Relaxed structures from a DFT study of CH3C(CH3)N adsorbed on N-terminated ε-TaN(10-11)

They can include metastable forms and reference structures, such as a clean host or a free molecule. Learned potentials proposed many of the starting structures, and made any amorphous part.

A slab (C3H6N49Ta48), relaxed in rev-vdW-DF2 with the first 56 atoms held:
106
Lattice="10.7408 0 0 0 10.4199 0 0 0 27.5" pbc="T T F"
N 3.712 1.023 6
N 9.083 3.628 6
N 3.712 6.233 6
N 9.083 8.838 6
Ta 5.541 0 6.553
Ta 0.17 2.605 6.553
Ta 5.541 5.21 6.553
Ta 0.17 7.815 6.553
Ta 2.224 0 6.961
N 7.594 0.559 6.961
Ta 7.594 2.605 6.961
N 2.224 3.164 6.961
Ta 2.224 5.21 6.961
N 7.594 5.769 6.961
Ta 7.594 7.815 6.961
N 2.224 8.374 6.961
Ta 9.648 0 7.369
Ta 4.277 2.605 7.369
Ta 9.648 5.21 7.369
Ta 4.277 7.815 7.369
N 0.735 1.023 7.922
N 6.106 3.628 7.922
N 0.735 6.233 7.922
N 6.106 8.838 7.922
N 5.292 1.023 8.447
N 10.662 3.628 8.447
N 5.292 6.233 8.447
N 10.662 8.838 8.447
Ta 7.12 0 9
Ta 1.75 2.605 9
Ta 7.12 5.21 9
Ta 1.75 7.815 9
Ta 3.803 0 9.408
N 9.174 0.559 9.408
Ta 9.174 2.605 9.408
N 3.803 3.164 9.408
Ta 3.803 5.21 9.408
N 9.174 5.769 9.408
Ta 9.174 7.815 9.408
N 3.803 8.374 9.408
Ta 0.486 0 9.816
Ta 5.857 2.605 9.816
Ta 0.486 5.21 9.816
Ta 5.857 7.815 9.816
N 2.315 1.023 10.369
N 7.685 3.628 10.369
N 2.315 6.233 10.369
N 7.685 8.838 10.369
N 6.872 1.023 10.894
N 1.501 3.628 10.894
N 6.872 6.233 10.894
N 1.501 8.838 10.894
Ta 8.7 0 11.447
Ta 3.33 2.605 11.447
Ta 8.7 5.21 11.447
Ta 3.33 7.815 11.447
Ta 0.012 2.599 11.844
Ta 5.395 5.187 11.85
N 5.383 8.37 11.842
N 0.015 0.559 11.858
N 5.381 3.149 11.86
N 0.012 5.772 11.858
Ta 0.02 7.81 11.855
Ta 5.378 10.416 11.856
Ta 2.072 0.003 12.27
Ta 7.433 2.597 12.267
Ta 2.066 5.213 12.274
Ta 7.441 7.812 12.265
N 3.888 1.037 12.794
N 9.27 3.632 12.795
N 3.91 6.222 12.787
N 9.275 8.838 12.794
N 8.407 0.996 13.339
N 3.038 3.605 13.335
N 8.412 6.206 13.338
N 3.072 8.796 13.325
Ta 10.349 0.031 13.942
Ta 4.965 2.595 13.937
Ta 10.352 5.249 13.939
Ta 5.008 7.813 13.9
N 1.598 0.63 14.274
Ta 1.479 2.62 14.26
N 6.993 3.174 14.323
Ta 6.868 5.188 14.266
N 1.651 5.83 14.347
N 7.017 8.411 14.322
Ta 6.837 10.418 14.263
Ta 1.532 7.846 14.387
Ta 9.095 2.646 14.592
Ta 3.743 5.228 14.588
Ta 9.111 7.848 14.594
Ta 3.694 10.338 14.662
N 5.337 0.943 15.166
N 10.733 3.6 15.162
N 5.38 6.189 15.156
N 10.688 8.841 15.189
N 2.698 9.001 15.976
H 1.468 6.968 17.113
C 2.582 8.832 17.249
H 3.794 0.142 17.733
C 1.735 7.743 17.848
H 0.792 8.168 18.233
C 3.326 9.699 18.227
H 2.248 7.266 18.697
H 4.12 9.112 18.721
H 2.655 10.058 19.024

A slab (C3H6N49Ta48), relaxed in rev-vdW-DF2 with the first 56 atoms held:
106
Lattice="10.7408 0 0 0 10.4199 0 0 0 27.5" pbc="T T F"
N 3.712 1.023 6
N 9.083 3.628 6
N 3.712 6.233 6
N 9.083 8.838 6
Ta 5.541 0 6.553
Ta 0.17 2.605 6.553
Ta 5.541 5.21 6.553
Ta 0.17 7.815 6.553
Ta 2.224 0 6.961
N 7.594 0.559 6.961
Ta 7.594 2.605 6.961
N 2.224 3.164 6.961
Ta 2.224 5.21 6.961
N 7.594 5.769 6.961
Ta 7.594 7.815 6.961
N 2.224 8.374 6.961
Ta 9.648 0 7.369
Ta 4.277 2.605 7.369
Ta 9.648 5.21 7.369
Ta 4.277 7.815 7.369
N 0.735 1.023 7.922
N 6.106 3.628 7.922
N 0.735 6.233 7.922
N 6.106 8.838 7.922
N 5.292 1.023 8.447
N 10.662 3.628 8.447
N 5.292 6.233 8.447
N 10.662 8.838 8.447
Ta 7.12 0 9
Ta 1.75 2.605 9
Ta 7.12 5.21 9
Ta 1.75 7.815 9
Ta 3.803 0 9.408
N 9.174 0.559 9.408
Ta 9.174 2.605 9.408
N 3.803 3.164 9.408
Ta 3.803 5.21 9.408
N 9.174 5.769 9.408
Ta 9.174 7.815 9.408
N 3.803 8.374 9.408
Ta 0.486 0 9.816
Ta 5.857 2.605 9.816
Ta 0.486 5.21 9.816
Ta 5.857 7.815 9.816
N 2.315 1.023 10.369
N 7.685 3.628 10.369
N 2.315 6.233 10.369
N 7.685 8.838 10.369
N 6.872 1.023 10.894
N 1.501 3.628 10.894
N 6.872 6.233 10.894
N 1.501 8.838 10.894
Ta 8.7 0 11.447
Ta 3.33 2.605 11.447
Ta 8.7 5.21 11.447
Ta 3.33 7.815 11.447
Ta 0.009 2.594 11.835
Ta 0.018 7.809 11.848
Ta 5.398 10.396 11.84
N 0.011 0.55 11.85
N 5.371 3.16 11.876
Ta 5.389 5.201 11.86
N 0.016 5.767 11.857
N 5.382 8.359 11.854
Ta 7.426 2.609 12.275
Ta 2.066 5.217 12.266
Ta 7.439 7.805 12.256
Ta 2.073 10.407 12.265
N 3.929 1.019 12.817
N 9.28 3.626 12.792
N 3.899 6.242 12.8
N 9.268 8.835 12.792
N 8.423 1.014 13.327
N 8.429 6.214 13.315
N 3.031 3.625 13.368
N 3.071 8.839 13.371
Ta 10.328 0.024 13.921
Ta 10.354 5.228 13.928
Ta 4.972 7.809 13.936
Ta 4.963 2.626 13.968
Ta 6.915 10.355 14.218
N 1.585 0.542 14.281
Ta 1.502 2.553 14.325
N 7 3.218 14.328
Ta 6.896 5.226 14.263
N 1.613 5.846 14.277
Ta 1.49 7.845 14.26
N 7.002 8.338 14.32
Ta 9.107 2.65 14.598
Ta 3.702 5.24 14.625
Ta 9.095 7.834 14.594
Ta 3.703 0.137 14.655
N 5.517 0.933 15.078
N 0.016 3.577 15.171
N 5.393 6.164 15.158
N 10.726 8.8 15.16
N 3.271 2.099 15.522
C 3.993 3.187 16.114
H 2.208 4.621 16.135
C 3.064 4.241 16.76
H 5.813 2.177 16.854
C 5.061 2.899 17.18
H 3.624 5.091 17.196
H 5.565 3.836 17.462
H 2.512 3.766 17.587
H 4.564 2.493 18.081

A slab (C3H6N49Ta48), relaxed in rev-vdW-DF2 with the first 56 atoms held:
106
Lattice="10.7408 0 0 0 10.4199 0 0 0 27.5" pbc="T T F"
N 3.712 1.023 6
N 9.083 3.628 6
N 3.712 6.233 6
N 9.083 8.838 6
Ta 5.541 0 6.553
Ta 0.17 2.605 6.553
Ta 5.541 5.21 6.553
Ta 0.17 7.815 6.553
Ta 2.224 0 6.961
N 7.594 0.559 6.961
Ta 7.594 2.605 6.961
N 2.224 3.164 6.961
Ta 2.224 5.21 6.961
N 7.594 5.769 6.961
Ta 7.594 7.815 6.961
N 2.224 8.374 6.961
Ta 9.648 0 7.369
Ta 4.277 2.605 7.369
Ta 9.648 5.21 7.369
Ta 4.277 7.815 7.369
N 0.735 1.023 7.922
N 6.106 3.628 7.922
N 0.735 6.233 7.922
N 6.106 8.838 7.922
N 5.292 1.023 8.447
N 10.662 3.628 8.447
N 5.292 6.233 8.447
N 10.662 8.838 8.447
Ta 7.12 0 9
Ta 1.75 2.605 9
Ta 7.12 5.21 9
Ta 1.75 7.815 9
Ta 3.803 0 9.408
N 9.174 0.559 9.408
Ta 9.174 2.605 9.408
N 3.803 3.164 9.408
Ta 3.803 5.21 9.408
N 9.174 5.769 9.408
Ta 9.174 7.815 9.408
N 3.803 8.374 9.408
Ta 0.486 0 9.816
Ta 5.857 2.605 9.816
Ta 0.486 5.21 9.816
Ta 5.857 7.815 9.816
N 2.315 1.023 10.369
N 7.685 3.628 10.369
N 2.315 6.233 10.369
N 7.685 8.838 10.369
N 6.872 1.023 10.894
N 1.501 3.628 10.894
N 6.872 6.233 10.894
N 1.501 8.838 10.894
Ta 8.7 0 11.447
Ta 3.33 2.605 11.447
Ta 8.7 5.21 11.447
Ta 3.33 7.815 11.447
Ta 0.02 2.591 11.85
N 5.381 3.153 11.849
Ta 5.39 5.194 11.846
N 0.013 0.551 11.859
N 0.008 5.759 11.856
Ta 0.017 7.801 11.855
N 5.37 8.367 11.866
Ta 5.393 10.402 11.853
Ta 2.068 0 12.271
Ta 7.437 2.607 12.261
Ta 2.064 5.207 12.265
Ta 7.421 7.811 12.276
N 3.9 1.019 12.783
N 9.276 3.625 12.793
N 3.91 6.229 12.805
N 9.268 8.838 12.799
N 8.413 1.008 13.322
N 3.043 3.606 13.316
N 8.415 6.215 13.336
N 3.03 8.81 13.388
Ta 10.341 0.024 13.932
Ta 4.968 2.599 13.92
Ta 10.341 5.225 13.937
Ta 4.96 7.782 13.975
Ta 6.887 0.008 14.261
N 1.609 0.607 14.323
Ta 1.501 2.619 14.274
N 7.006 3.178 14.312
Ta 6.879 5.179 14.259
N 1.629 5.786 14.323
Ta 1.464 7.792 14.258
N 6.992 8.404 14.342
Ta 3.652 0.075 14.634
Ta 9.098 2.636 14.596
Ta 3.729 5.187 14.593
Ta 9.094 7.855 14.599
N 5.401 0.988 15.126
N 10.738 3.584 15.164
N 5.384 6.101 15.168
N 10.737 8.799 15.165
N 4.373 8.841 15.756
C 4.608 8.896 17.027
H 6.064 7.308 17.097
H 3.261 0.178 17.292
C 5.433 7.893 17.774
C 4.008 10.005 17.853
H 4.794 0.277 18.198
H 4.772 7.188 18.311
H 6.043 8.396 18.541
H 3.501 9.603 18.746

A slab (C3H6N49Ta48), relaxed in rev-vdW-DF2 with the first 56 atoms held:
106
Lattice="10.7408 0 0 0 10.4199 0 0 0 27.5" pbc="T T F"
N 3.712 1.023 6
N 9.083 3.628 6
N 3.712 6.233 6
N 9.083 8.838 6
Ta 5.541 0 6.553
Ta 0.17 2.605 6.553
Ta 5.541 5.21 6.553
Ta 0.17 7.815 6.553
Ta 2.224 0 6.961
N 7.594 0.559 6.961
Ta 7.594 2.605 6.961
N 2.224 3.164 6.961
Ta 2.224 5.21 6.961
N 7.594 5.769 6.961
Ta 7.594 7.815 6.961
N 2.224 8.374 6.961
Ta 9.648 0 7.369
Ta 4.277 2.605 7.369
Ta 9.648 5.21 7.369
Ta 4.277 7.815 7.369
N 0.735 1.023 7.922
N 6.106 3.628 7.922
N 0.735 6.233 7.922
N 6.106 8.838 7.922
N 5.292 1.023 8.447
N 10.662 3.628 8.447
N 5.292 6.233 8.447
N 10.662 8.838 8.447
Ta 7.12 0 9
Ta 1.75 2.605 9
Ta 7.12 5.21 9
Ta 1.75 7.815 9
Ta 3.803 0 9.408
N 9.174 0.559 9.408
Ta 9.174 2.605 9.408
N 3.803 3.164 9.408
Ta 3.803 5.21 9.408
N 9.174 5.769 9.408
Ta 9.174 7.815 9.408
N 3.803 8.374 9.408
Ta 0.486 0 9.816
Ta 5.857 2.605 9.816
Ta 0.486 5.21 9.816
Ta 5.857 7.815 9.816
N 2.315 1.023 10.369
N 7.685 3.628 10.369
N 2.315 6.233 10.369
N 7.685 8.838 10.369
N 6.872 1.023 10.894
N 1.501 3.628 10.894
N 6.872 6.233 10.894
N 1.501 8.838 10.894
Ta 8.7 0 11.447
Ta 3.33 2.605 11.447
Ta 8.7 5.21 11.447
Ta 3.33 7.815 11.447
Ta 0.017 2.598 11.847
N 0.015 0.556 11.857
N 5.382 3.151 11.86
Ta 5.393 5.194 11.856
N 0.013 5.77 11.863
Ta 0.016 7.809 11.856
N 5.377 8.363 11.871
Ta 5.381 10.41 11.856
Ta 2.076 0.015 12.257
Ta 7.437 2.601 12.262
Ta 2.069 5.21 12.276
Ta 7.425 7.811 12.279
N 3.89 1.04 12.793
N 9.274 3.629 12.796
N 3.914 6.226 12.811
N 9.276 8.838 12.805
N 8.418 1.003 13.329
N 3.045 3.598 13.33
N 8.415 6.206 13.343
N 3.047 8.826 13.259
Ta 10.357 0.014 13.941
Ta 4.981 2.577 13.927
Ta 10.355 5.252 13.939
Ta 4.929 7.791 13.953
N 1.63 0.605 14.316
Ta 1.473 2.615 14.263
N 7.002 3.177 14.315
Ta 6.866 5.189 14.265
N 6.973 8.396 14.33
Ta 6.864 10.415 14.259
N 1.667 5.808 14.355
Ta 1.586 7.839 14.38
Ta 9.096 2.634 14.589
Ta 3.734 5.169 14.607
Ta 9.121 7.846 14.603
Ta 3.632 10.355 14.694
N 5.368 0.92 15.137
N 10.735 3.592 15.159
N 5.365 6.139 15.167
N 0.01 8.803 15.174
N 3.353 8.488 15.6
H 5.667 8.944 16.839
C 3.511 9.237 16.771
H 1.391 9.64 17.062
C 4.812 9.081 17.52
C 2.301 9.461 17.648
H 4.773 8.186 18.171
H 5.01 9.956 18.156
H 2.119 8.577 18.293
H 2.467 10.321 18.315

A slab (C3H6N49Ta48), relaxed in rev-vdW-DF2 with the first 56 atoms held:
106
Lattice="10.7408 0 0 0 10.4199 0 0 0 27.5" pbc="T T F"
N 3.712 1.023 6
N 9.083 3.628 6
N 3.712 6.233 6
N 9.083 8.838 6
Ta 5.541 0 6.553
Ta 0.17 2.605 6.553
Ta 5.541 5.21 6.553
Ta 0.17 7.815 6.553
Ta 2.224 0 6.961
N 7.594 0.559 6.961
Ta 7.594 2.605 6.961
N 2.224 3.164 6.961
Ta 2.224 5.21 6.961
N 7.594 5.769 6.961
Ta 7.594 7.815 6.961
N 2.224 8.374 6.961
Ta 9.648 0 7.369
Ta 4.277 2.605 7.369
Ta 9.648 5.21 7.369
Ta 4.277 7.815 7.369
N 0.735 1.023 7.922
N 6.106 3.628 7.922
N 0.735 6.233 7.922
N 6.106 8.838 7.922
N 5.292 1.023 8.447
N 10.662 3.628 8.447
N 5.292 6.233 8.447
N 10.662 8.838 8.447
Ta 7.12 0 9
Ta 1.75 2.605 9
Ta 7.12 5.21 9
Ta 1.75 7.815 9
Ta 3.803 0 9.408
N 9.174 0.559 9.408
Ta 9.174 2.605 9.408
N 3.803 3.164 9.408
Ta 3.803 5.21 9.408
N 9.174 5.769 9.408
Ta 9.174 7.815 9.408
N 3.803 8.374 9.408
Ta 0.486 0 9.816
Ta 5.857 2.605 9.816
Ta 0.486 5.21 9.816
Ta 5.857 7.815 9.816
N 2.315 1.023 10.369
N 7.685 3.628 10.369
N 2.315 6.233 10.369
N 7.685 8.838 10.369
N 6.872 1.023 10.894
N 1.501 3.628 10.894
N 6.872 6.233 10.894
N 1.501 8.838 10.894
Ta 8.7 0 11.447
Ta 3.33 2.605 11.447
Ta 8.7 5.21 11.447
Ta 3.33 7.815 11.447
Ta 0.024 2.582 11.85
N 0.013 5.765 11.842
Ta 5.383 10.414 11.844
N 0.011 0.544 11.86
N 5.382 3.167 11.858
Ta 5.391 5.205 11.855
Ta 0.008 7.811 11.856
N 5.385 8.374 11.858
Ta 7.436 2.609 12.274
Ta 2.07 5.207 12.265
Ta 7.442 7.818 12.27
Ta 2.063 10.412 12.267
N 3.899 1.027 12.794
N 9.28 3.617 12.787
N 3.905 6.233 12.794
N 9.258 8.851 12.794
N 8.409 1.001 13.334
N 3.042 3.601 13.338
N 8.443 6.191 13.325
N 3.037 8.811 13.339
Ta 4.982 2.644 13.939
Ta 10.378 5.208 13.9
Ta 4.979 7.846 13.942
Ta 10.335 10.409 13.936
Ta 6.85 0.015 14.26
N 1.623 0.57 14.323
Ta 1.497 2.584 14.266
N 7.021 3.225 14.346
N 1.647 5.806 14.322
Ta 1.466 7.814 14.263
N 6.968 8.445 14.274
Ta 6.903 5.241 14.387
Ta 3.724 0.041 14.592
Ta 9.114 2.622 14.588
Ta 3.74 5.243 14.594
Ta 9.065 7.734 14.662
N 5.363 0.995 15.162
N 0.009 3.584 15.155
N 5.317 6.236 15.189
N 10.707 8.758 15.166
N 8.069 6.397 15.975
H 6.856 4.353 17.11
C 7.953 6.227 17.248
H 9.165 7.954 17.736
C 7.102 5.138 17.843
H 6.148 5.559 18.204
C 8.7 7.089 18.228
H 7.602 4.672 18.707
H 9.496 6.499 18.715
H 8.032 7.444 19.03
